Relaxed surfaces of NiMn3Mg4O8 (C222)

Miller indices refer to the conventional cell with roughly a = 8.6 Å, b = 6.1 Å, c = 6.1 Å. A slab's termination, or an adsorbate's site, needn't be the most stable one. Unless it was free, the lattice is the bulk crystal's, which may come from another functional.

A (011) slab (24 Mg, 18 Mn, 6 Ni and 48 O atoms), relaxed in r2SCAN+U with the first 32 atoms held:
96
Lattice="8.5886 0 0 0.0141 8.6125 0 0 0 25.1211" pbc="T T F"
Ni 0.005 0.014 11.488
Mn 4.307 0.014 11.48
O 2.12 0.091 11.482
O 6.48 0.098 11.496
O 0.005 2.198 11.492
Mg 2.136 2.165 11.477
O 4.3 2.229 11.496
Mg 6.461 2.169 11.508
O 2.15 4.237 11.454
O 6.459 4.244 11.52
Mg 4.311 4.32 11.483
Mg 8.593 4.32 11.495
O 0.011 6.443 11.492
O 4.302 6.411 11.491
Mn 2.147 6.457 11.491
Mn 6.454 6.49 11.503
Mg 2.157 0.018 13.63
Mg 6.44 0.018 13.642
O 2.148 2.109 13.638
O 6.446 2.14 13.639
Mn 8.582 2.154 13.638
Mn 2.167 4.324 13.628
Ni 6.454 4.324 13.635
O 4.34 4.407 13.644
O 8.569 4.401 13.629
O 2.16 6.539 13.643
O 6.454 6.507 13.639
Mg 8.585 6.475 13.624
O 8.599 8.547 13.601
Mn 4.3 2.187 13.65
Mg 4.321 6.479 13.655
O 4.319 8.554 13.667
Mn 0.014 0.02 7.16
O 2.194 0.08 7.247
O 6.407 0.073 7.231
O 0.009 2.2 7.151
O 4.296 2.179 7.172
Mg 6.423 2.155 7.244
O 6.439 4.246 7.172
O 2.165 4.26 7.225
O 4.303 6.448 7.217
O 8.596 6.426 7.197
Mn 2.172 6.482 7.162
Mn 6.428 6.468 7.152
Ni 4.298 0.038 7.284
Mg 2.175 2.169 7.272
Mg 0.032 4.303 7.266
Mg 4.283 4.3 7.278
Mg 6.463 0.002 9.342
Mn 0.004 2.168 9.345
Mn 4.289 2.151 9.347
Ni 2.157 4.329 9.34
Mn 6.462 4.33 9.327
Mg 0.026 6.48 9.345
O 2.157 6.498 9.328
Mg 4.289 6.468 9.33
O 6.454 6.531 9.333
O 4.304 8.541 9.335
Mg 2.134 0.001 9.351
O 2.151 2.138 9.359
O 6.443 2.1 9.359
O 0.049 4.398 9.36
O 4.269 4.391 9.358
O 0.025 8.553 9.369
Mn 0.01 0.036 15.78
Ni 4.3 0.034 15.785
O 2.191 0.101 15.767
O 6.41 0.095 15.766
O 0.005 2.235 15.805
Mg 2.166 2.176 15.801
O 4.301 2.201 15.801
Mg 6.432 2.18 15.787
O 6.446 4.249 15.754
O 2.167 4.252 15.786
Mg 4.314 4.319 15.783
Mg 8.592 4.317 15.773
O 8.597 6.416 15.769
Mn 2.16 6.496 15.795
O 4.308 6.455 15.772
Mn 6.445 6.454 15.796
Ni 2.163 4.364 17.836
Mg 2.164 0.016 17.853
Mg 6.429 0.01 17.853
O 6.443 2.134 17.932
O 2.151 2.159 17.913
O 0.055 4.401 17.891
O 4.269 4.399 17.878
Mg 0.038 6.482 17.883
Mg 4.286 6.489 17.861
O 0.031 8.573 17.946
O 4.301 8.577 17.903
Mn 0.019 2.202 17.99
Mn 4.278 2.176 17.969
Mn 6.459 4.351 17.951
O 2.164 6.5 17.958
O 6.454 6.523 17.984

A (100) slab (16 Mg, 12 Mn, 4 Ni and 32 O atoms), relaxed in r2SCAN+U with the first 32 atoms held:
64
Lattice="6.0723 0 0 0 6.0738 0 0 0 29.5374" pbc="T T F"
O 0.002 0.015 11.498
Mg 1.52 1.512 11.526
Mn 4.563 1.525 11.512
O 3.04 3.049 11.466
Mn 1.527 4.579 11.545
Mg 4.557 4.592 11.53
O 3.038 0.015 11.559
O 0.004 3.055 11.59
O 1.497 1.508 13.598
O 4.569 4.602 13.605
Mg 3.043 0.02 13.681
Ni 6.069 0.02 13.681
Mn 3.022 3.057 13.681
Mg 6.062 3.057 13.681
O 4.569 1.512 13.758
O 1.497 4.605 13.765
O 3.038 0.025 15.804
Mn 1.527 1.535 15.818
Mg 4.557 1.522 15.833
O 0.004 3.059 15.773
Mg 1.52 4.602 15.836
O 0.002 0.025 15.865
O 3.04 3.065 15.897
Mn 4.563 4.589 15.851
O 4.533 1.518 17.904
O 1.533 4.612 17.911
Mg 0.006 0.03 17.988
Ni 3.033 0.03 17.988
Mg 3.026 3.067 17.988
Mn 6.058 3.067 17.988
O 1.533 1.522 18.064
O 4.533 4.615 18.071
O 3.034 0.009 7.21
Mn 1.525 1.519 7.194
O 0.004 3.04 7.169
Mn 4.556 4.562 7.214
O 6.072 0.005 7.264
Mg 4.544 1.512 7.285
O 3.037 3.046 7.269
Mg 1.531 4.573 7.288
O 4.529 1.503 9.312
O 1.535 4.589 9.319
Mg 0.005 0.01 9.372
Ni 3.033 0.01 9.372
O 1.532 1.505 9.438
Mg 3.026 3.048 9.376
Mn 6.057 3.048 9.375
O 4.532 4.594 9.442
O 0.003 0.034 20.107
Mg 1.529 1.539 20.144
Mn 4.559 1.549 20.131
O 3.041 3.067 20.085
Mg 4.55 4.603 20.146
O 3.038 0.035 20.161
O 0.006 3.074 20.188
Mn 1.535 4.591 20.163
Ni 6.069 0.041 22.206
O 1.505 1.537 22.233
O 4.566 4.613 22.233
Mg 3.039 0.043 22.254
Mn 3.029 3.081 22.32
Mg 6.067 3.072 22.252
O 4.572 1.536 22.362
O 1.497 4.617 22.373
